Relaxed structures from a DFT study of N(CH3)2 adsorbed on Si-terminated tetragonal MoSi2(112) precovered with 1.6 N(CH3)2 per nm²

They can include metastable forms and reference structures, such as a clean host or a free molecule. Learned potentials proposed many of the starting structures, and made any amorphous part.

A slab (C6H18Mo24N3Si60), relaxed in rev-vdW-DF2 with the first 48 atoms held:
111
Lattice="12.8556 0 0 -3.222 9.6417 0 0 0 25" pbc="T T F"
Si 3.178 3.18 6
Si 9.606 3.18 6
Si -0.039 6.394 6
Si 6.389 6.394 6
Si 3.172 9.608 6
Si 9.6 9.608 6
Si 5.609 2.397 6.673
Si 12.036 2.397 6.673
Si 2.392 5.611 6.673
Si 8.82 5.611 6.673
Si -0.825 8.825 6.673
Si 5.603 8.825 6.673
Mo 1.581 1.583 7.321
Mo 8.009 1.583 7.321
Mo 4.793 4.797 7.321
Mo 11.22 4.797 7.321
Mo 1.576 8.011 7.321
Mo 8.004 8.011 7.321
Si 3.982 0.769 7.968
Si 10.41 0.769 7.968
Si 0.765 3.983 7.968
Si 7.193 3.983 7.968
Si 3.977 7.197 7.968
Si 10.404 7.197 7.968
Si 3.196 3.199 8.641
Si 9.624 3.199 8.641
Si -0.02 6.413 8.641
Si 6.407 6.413 8.641
Si 3.191 9.627 8.641
Si 9.619 9.627 8.641
Mo 5.597 2.385 9.289
Mo 12.024 2.385 9.289
Mo 2.38 5.599 9.289
Mo 8.808 5.599 9.289
Mo -0.836 8.813 9.289
Mo 5.591 8.813 9.289
Si 1.57 1.571 9.937
Si 7.997 1.571 9.937
Si 4.781 4.785 9.937
Si 11.209 4.785 9.937
Si 1.564 7.999 9.937
Si 7.992 7.999 9.937
Si 4 0.787 10.609
Si 10.428 0.787 10.609
Si 0.784 4.001 10.609
Si 7.212 4.001 10.609
Si 3.995 7.215 10.609
Si 10.423 7.215 10.609
Mo 3.191 9.62 11.247
Mo 3.186 3.197 11.253
Mo 9.625 3.189 11.254
Mo -0.023 6.406 11.258
Mo 6.404 6.408 11.253
Mo 9.612 9.623 11.26
Si 12.031 2.415 11.842
Si 8.824 5.62 11.848
Si 5.609 8.831 11.84
Si 5.613 2.405 11.859
Si 2.402 5.612 11.857
Si -0.824 8.832 11.876
Si 1.604 1.559 12.739
Si 11.224 4.785 12.738
Si 1.59 7.997 12.746
Si 8.003 8.003 12.721
Si 7.998 1.58 12.755
Si 4.79 4.776 12.793
Mo 4.024 0.795 13.139
Mo 7.227 4.011 13.142
Mo 10.449 0.805 13.169
Mo 0.808 4.029 13.177
Mo 4.011 7.222 13.154
Mo 10.438 7.227 13.151
Si 3.206 3.135 13.842
Si -0.015 6.373 13.83
Si 6.415 6.37 13.846
Si 3.175 9.595 13.83
Si 9.623 3.148 13.855
Si 9.64 9.536 13.86
Si -0.558 2.267 14.284
Si 8.968 5.556 14.306
Si 5.678 8.813 14.292
Si 5.762 2.357 14.488
Si 2.573 5.564 14.496
Si -0.503 8.698 14.5
N 5.828 2.349 16.223
N 2.532 5.575 16.23
N -0.697 8.74 16.238
H 2.531 1.207 16.276
H 6.592 4.308 16.312
H 1.309 3.868 16.386
H 3.721 7.303 16.373
H 5.022 0.41 16.458
H -0.822 6.653 16.524
C 2.139 0.358 16.858
H 1.034 0.461 16.915
C 6.354 3.47 16.982
C 1.826 4.592 17.031
C 3.193 6.595 17.026
C -1.16 7.588 16.994
C 5.496 1.204 17.053
H -2.268 7.551 17.062
H 6.404 0.788 17.533
H 7.277 3.19 17.528
H 2.458 7.16 17.631
H 5.612 3.817 17.728
H 2.527 4.04 17.689
H 1.069 5.077 17.678
H 3.929 6.142 17.719
H 2.538 0.422 17.886
H 4.796 1.496 17.858
H -0.753 7.624 18.021

A slab (C6H18Mo24N3Si60), relaxed in rev-vdW-DF2 with the first 48 atoms held:
111
Lattice="12.8556 0 0 -3.222 9.6417 0 0 0 25" pbc="T T F"
Si 3.178 3.18 6
Si 9.606 3.18 6
Si -0.039 6.394 6
Si 6.389 6.394 6
Si 3.172 9.608 6
Si 9.6 9.608 6
Si 5.609 2.397 6.673
Si 12.036 2.397 6.673
Si 2.392 5.611 6.673
Si 8.82 5.611 6.673
Si -0.825 8.825 6.673
Si 5.603 8.825 6.673
Mo 1.581 1.583 7.321
Mo 8.009 1.583 7.321
Mo 4.793 4.797 7.321
Mo 11.22 4.797 7.321
Mo 1.576 8.011 7.321
Mo 8.004 8.011 7.321
Si 3.982 0.769 7.968
Si 10.41 0.769 7.968
Si 0.765 3.983 7.968
Si 7.193 3.983 7.968
Si 3.977 7.197 7.968
Si 10.404 7.197 7.968
Si 3.196 3.199 8.641
Si 9.624 3.199 8.641
Si -0.02 6.413 8.641
Si 6.407 6.413 8.641
Si 3.191 9.627 8.641
Si 9.619 9.627 8.641
Mo 5.597 2.385 9.289
Mo 12.024 2.385 9.289
Mo 2.38 5.599 9.289
Mo 8.808 5.599 9.289
Mo -0.836 8.813 9.289
Mo 5.591 8.813 9.289
Si 1.57 1.571 9.937
Si 7.997 1.571 9.937
Si 4.781 4.785 9.937
Si 11.209 4.785 9.937
Si 1.564 7.999 9.937
Si 7.992 7.999 9.937
Si 4 0.787 10.609
Si 10.428 0.787 10.609
Si 0.784 4.001 10.609
Si 7.212 4.001 10.609
Si 3.995 7.215 10.609
Si 10.423 7.215 10.609
Mo 9.624 3.192 11.247
Mo 3.19 3.195 11.26
Mo -0.019 6.403 11.254
Mo 6.397 6.411 11.253
Mo 3.188 9.62 11.258
Mo 9.615 9.622 11.253
Si 12.042 2.403 11.84
Si 2.386 5.629 11.842
Si -0.82 8.834 11.848
Si 5.609 2.404 11.876
Si 8.824 5.619 11.859
Si 5.613 8.826 11.857
Si 1.581 1.575 12.721
Si 8.023 1.569 12.746
Si 4.815 4.773 12.739
Si 1.58 7.999 12.739
Si 11.21 4.795 12.754
Si 8.001 7.99 12.793
Mo 7.235 4.009 13.138
Mo 10.438 7.225 13.143
Mo 4.015 0.799 13.152
Mo 10.445 0.794 13.155
Mo 0.805 4.019 13.169
Mo 4.02 7.242 13.177
Si 9.608 3.167 13.83
Si 6.417 6.348 13.842
Si 3.197 9.588 13.83
Si 9.626 9.585 13.846
Si 3.217 3.109 13.859
Si -0.021 6.363 13.855
Si -0.744 2.385 14.292
Si 2.653 5.482 14.284
Si -0.678 8.772 14.306
Si 5.928 2.273 14.5
Si 8.976 5.569 14.488
Si 5.785 8.778 14.496
N 5.734 2.322 16.237
N 9.041 5.561 16.223
N 5.747 8.786 16.23
H 5.764 4.43 16.27
H 9.791 7.526 16.311
H 10.178 0.859 16.375
H 4.504 7.093 16.384
H 5.586 0.237 16.528
H 8.25 3.617 16.46
C 5.361 3.588 16.853
H 4.257 3.703 16.907
C 9.638 0.158 17.027
C 5.259 1.176 16.997
C 9.559 6.687 16.982
C 5.025 7.813 17.03
H 4.151 1.153 17.066
C 8.721 4.414 17.054
H 9.633 4.003 17.53
H 10.484 6.414 17.527
H 8.908 0.734 17.629
H 8.815 7.03 17.727
H 5.718 7.256 17.692
H 4.271 8.308 17.672
H 7.143 9.339 17.724
H 5.758 3.649 17.882
H 8.021 4.7 17.861
H 5.667 1.21 18.023

A slab (C6H18Mo24N3Si60), relaxed in rev-vdW-DF2 with the first 48 atoms held:
111
Lattice="12.8556 0 0 -3.222 9.6417 0 0 0 25" pbc="T T F"
Si 3.178 3.18 6
Si 9.606 3.18 6
Si -0.039 6.394 6
Si 6.389 6.394 6
Si 3.172 9.608 6
Si 9.6 9.608 6
Si 5.609 2.397 6.673
Si 12.036 2.397 6.673
Si 2.392 5.611 6.673
Si 8.82 5.611 6.673
Si -0.825 8.825 6.673
Si 5.603 8.825 6.673
Mo 1.581 1.583 7.321
Mo 8.009 1.583 7.321
Mo 4.793 4.797 7.321
Mo 11.22 4.797 7.321
Mo 1.576 8.011 7.321
Mo 8.004 8.011 7.321
Si 3.982 0.769 7.968
Si 10.41 0.769 7.968
Si 0.765 3.983 7.968
Si 7.193 3.983 7.968
Si 3.977 7.197 7.968
Si 10.404 7.197 7.968
Si 3.196 3.199 8.641
Si 9.624 3.199 8.641
Si -0.02 6.413 8.641
Si 6.407 6.413 8.641
Si 3.191 9.627 8.641
Si 9.619 9.627 8.641
Mo 5.597 2.385 9.289
Mo 12.024 2.385 9.289
Mo 2.38 5.599 9.289
Mo 8.808 5.599 9.289
Mo -0.836 8.813 9.289
Mo 5.591 8.813 9.289
Si 1.57 1.571 9.937
Si 7.997 1.571 9.937
Si 4.781 4.785 9.937
Si 11.209 4.785 9.937
Si 1.564 7.999 9.937
Si 7.992 7.999 9.937
Si 4 0.787 10.609
Si 10.428 0.787 10.609
Si 0.784 4.001 10.609
Si 7.212 4.001 10.609
Si 3.995 7.215 10.609
Si 10.423 7.215 10.609
Mo 9.621 9.614 11.247
Mo 3.196 3.188 11.251
Mo 9.623 3.195 11.257
Mo -0.029 6.413 11.255
Mo 6.402 6.412 11.255
Mo 3.182 9.622 11.255
Si 2.4 5.621 11.845
Si 8.823 5.619 11.837
Si -0.824 8.833 11.841
Si 5.616 2.401 11.858
Si 12.038 2.401 11.863
Si 5.601 8.84 11.869
Si 1.573 1.577 12.749
Si 11.234 4.777 12.741
Si 1.583 8.004 12.727
Si 8.007 8.008 12.734
Si 8.006 1.563 12.798
Si 4.801 4.777 12.753
Mo 10.452 0.792 13.14
Mo 0.8 4.012 13.143
Mo 4.021 0.809 13.17
Mo 7.226 4.012 13.156
Mo -2.412 7.232 13.175
Mo 4.012 7.23 13.155
Si 3.191 3.145 13.842
Si -0.004 6.363 13.848
Si 6.412 6.386 13.83
Si 3.2 9.579 13.847
Si 9.609 9.59 13.826
Si 9.646 3.114 13.858
Si 2.559 5.547 14.301
Si 8.973 5.515 14.283
Si -0.686 8.794 14.302
Si -0.604 2.316 14.492
Si 5.765 2.368 14.49
Si 5.85 8.745 14.498
N -0.515 2.287 16.226
N 5.654 2.439 16.221
N 5.681 8.774 16.236
H 9.113 1.231 16.317
H 0.277 4.234 16.331
H 4.264 0.864 16.369
H 7.031 4.02 16.378
H 11.531 0.348 16.453
H 5.344 6.706 16.486
C 8.653 0.411 16.889
H 7.566 0.617 16.964
C 12.043 1.123 17.043
C 4.735 1.629 17
C 0.075 3.376 16.986
C 6.349 3.437 17.013
C 5.113 7.661 16.979
H 4.008 7.739 17.063
H 3.931 2.252 17.444
H 0.115 0.686 17.462
H 1.03 3.068 17.457
H 5.635 4.137 17.491
H 5.266 1.123 17.83
H 6.941 2.959 17.818
H -0.609 3.704 17.792
H 9.076 0.411 17.909
H 11.388 1.398 17.89
H 5.534 7.637 18

A slab (C6H18Mo24N3Si60), relaxed in rev-vdW-DF2 with the first 48 atoms held:
111
Lattice="12.8556 0 0 -3.222 9.6417 0 0 0 25" pbc="T T F"
Si 3.178 3.18 6
Si 9.606 3.18 6
Si -0.039 6.394 6
Si 6.389 6.394 6
Si 3.172 9.608 6
Si 9.6 9.608 6
Si 5.609 2.397 6.673
Si 12.036 2.397 6.673
Si 2.392 5.611 6.673
Si 8.82 5.611 6.673
Si -0.825 8.825 6.673
Si 5.603 8.825 6.673
Mo 1.581 1.583 7.321
Mo 8.009 1.583 7.321
Mo 4.793 4.797 7.321
Mo 11.22 4.797 7.321
Mo 1.576 8.011 7.321
Mo 8.004 8.011 7.321
Si 3.982 0.769 7.968
Si 10.41 0.769 7.968
Si 0.765 3.983 7.968
Si 7.193 3.983 7.968
Si 3.977 7.197 7.968
Si 10.404 7.197 7.968
Si 3.196 3.199 8.641
Si 9.624 3.199 8.641
Si -0.02 6.413 8.641
Si 6.407 6.413 8.641
Si 3.191 9.627 8.641
Si 9.619 9.627 8.641
Mo 5.597 2.385 9.289
Mo 12.024 2.385 9.289
Mo 2.38 5.599 9.289
Mo 8.808 5.599 9.289
Mo -0.836 8.813 9.289
Mo 5.591 8.813 9.289
Si 1.57 1.571 9.937
Si 7.997 1.571 9.937
Si 4.781 4.785 9.937
Si 11.209 4.785 9.937
Si 1.564 7.999 9.937
Si 7.992 7.999 9.937
Si 4 0.787 10.609
Si 10.428 0.787 10.609
Si 0.784 4.001 10.609
Si 7.212 4.001 10.609
Si 3.995 7.215 10.609
Si 10.423 7.215 10.609
Mo 3.185 3.195 11.249
Mo -0.018 6.401 11.248
Mo 9.623 3.193 11.262
Mo 6.405 6.405 11.254
Mo 3.189 9.622 11.252
Mo 9.611 9.627 11.259
Si 5.618 2.406 11.845
Si 12.036 2.408 11.84
Si 5.603 8.839 11.839
Si 2.4 5.614 11.852
Si 8.815 5.622 11.876
Si -0.819 8.829 11.862
Si 1.603 1.559 12.738
Si 8.01 1.576 12.742
Si 11.23 4.794 12.731
Si 8.015 7.99 12.744
Si 4.776 4.79 12.759
Si 1.575 7.997 12.771
Mo 4.018 0.797 13.145
Mo -2.411 7.222 13.139
Mo 4.006 7.223 13.145
Mo 10.45 0.81 13.176
Mo 0.812 4.022 13.177
Mo 7.226 4.014 13.153
Si 3.191 3.17 13.835
Si 9.631 3.172 13.839
Si -0.029 6.368 13.825
Si 6.413 6.334 13.854
Si 9.646 9.535 13.86
Si 3.189 9.584 13.851
Si -0.59 2.285 14.287
Si 5.688 2.4 14.305
Si 5.777 8.725 14.283
Si 9.105 5.509 14.502
Si 2.497 5.642 14.492
Si -0.586 8.729 14.491
N 2.493 5.614 16.226
N 8.886 5.562 16.235
N -0.527 8.728 16.225
H 3.448 1.05 16.31
H 9.049 7.664 16.287
H 1.115 4.028 16.376
H 3.84 7.222 16.381
H 8.595 3.489 16.515
H -1.308 6.779 16.466
C 8.591 6.844 16.859
H 7.496 7.028 16.905
C 3.215 0.212 16.982
C 8.316 4.447 16.976
H 7.206 4.497 17.008
C 1.795 4.612 17.012
C 3.347 6.478 17.023
C -0.855 7.586 17.06
H 2.507 3.914 17.495
H 4.13 5.897 17.549
H 0.919 9.579 17.526
H 0.053 7.188 17.555
H 2.473 0.557 17.729
H 1.197 5.09 17.812
H 2.753 7.015 17.788
H 8.982 6.869 17.892
H -1.571 7.873 17.852
H 8.692 4.455 18.014

A slab (C4H12Mo24N2Si60), relaxed in rev-vdW-DF2 with the first 48 atoms held:
102
Lattice="12.8556 0 0 -3.222 9.6417 0 0 0 25" pbc="T T F"
Si 3.178 3.18 6
Si 9.606 3.18 6
Si -0.039 6.394 6
Si 6.389 6.394 6
Si 3.172 9.608 6
Si 9.6 9.608 6
Si 5.609 2.397 6.673
Si 12.036 2.397 6.673
Si 2.392 5.611 6.673
Si 8.82 5.611 6.673
Si -0.825 8.825 6.673
Si 5.603 8.825 6.673
Mo 1.581 1.583 7.321
Mo 8.009 1.583 7.321
Mo 4.793 4.797 7.321
Mo 11.22 4.797 7.321
Mo 1.576 8.011 7.321
Mo 8.004 8.011 7.321
Si 3.982 0.769 7.968
Si 10.41 0.769 7.968
Si 0.765 3.983 7.968
Si 7.193 3.983 7.968
Si 3.977 7.197 7.968
Si 10.404 7.197 7.968
Si 3.196 3.199 8.641
Si 9.624 3.199 8.641
Si -0.02 6.413 8.641
Si 6.407 6.413 8.641
Si 3.191 9.627 8.641
Si 9.619 9.627 8.641
Mo 5.597 2.385 9.289
Mo 12.024 2.385 9.289
Mo 2.38 5.599 9.289
Mo 8.808 5.599 9.289
Mo -0.836 8.813 9.289
Mo 5.591 8.813 9.289
Si 1.57 1.571 9.937
Si 7.997 1.571 9.937
Si 4.781 4.785 9.937
Si 11.209 4.785 9.937
Si 1.564 7.999 9.937
Si 7.992 7.999 9.937
Si 4 0.787 10.609
Si 10.428 0.787 10.609
Si 0.784 4.001 10.609
Si 7.212 4.001 10.609
Si 3.995 7.215 10.609
Si 10.423 7.215 10.609
Mo 3.185 3.195 11.252
Mo 9.619 3.193 11.26
Mo -0.029 6.404 11.253
Mo 6.407 6.402 11.255
Mo 3.188 9.621 11.253
Mo 9.613 9.62 11.258
Si 5.614 2.405 11.838
Si 12.036 2.408 11.843
Si 8.815 5.623 11.844
Si 5.606 8.833 11.841
Si 2.399 5.617 11.851
Si -0.817 8.829 11.857
Si 1.601 1.56 12.743
Si 8.008 1.576 12.735
Si 11.231 4.784 12.725
Si 8.005 8 12.733
Si 4.779 4.792 12.769
Si 1.575 7.993 12.787
Mo 4.01 7.224 13.149
Mo 4.019 0.796 13.152
Mo 10.45 0.807 13.167
Mo 0.81 4.026 13.175
Mo 7.233 4.021 13.17
Mo -2.408 7.238 13.171
Si 3.189 3.179 13.842
Si -0.018 6.376 13.831
Si 9.642 3.143 13.858
Si 6.412 6.371 13.855
Si 3.193 9.591 13.852
Si 9.635 9.558 13.855
Si -0.569 2.281 14.297
Si 5.676 2.397 14.296
Si 9.037 5.52 14.302
Si 5.73 8.775 14.297
Si 2.504 5.641 14.494
Si -0.602 8.76 14.496
N 2.45 5.658 16.224
N -0.657 8.78 16.228
H 3.782 0.847 16.375
H 1.117 4.033 16.371
H -1.882 7.073 16.386
H 3.759 7.297 16.377
C 3.192 0.182 17.02
C 1.623 4.765 17.016
C 3.15 6.65 17.023
C -1.45 7.858 17.022
H 2.434 0.793 17.549
H -2.283 8.382 17.531
H 0.847 5.329 17.57
H 2.434 7.287 17.577
H 2.236 4.216 17.756
H 3.815 6.164 17.761
H -0.826 7.379 17.8
H 0.643 9.387 17.782
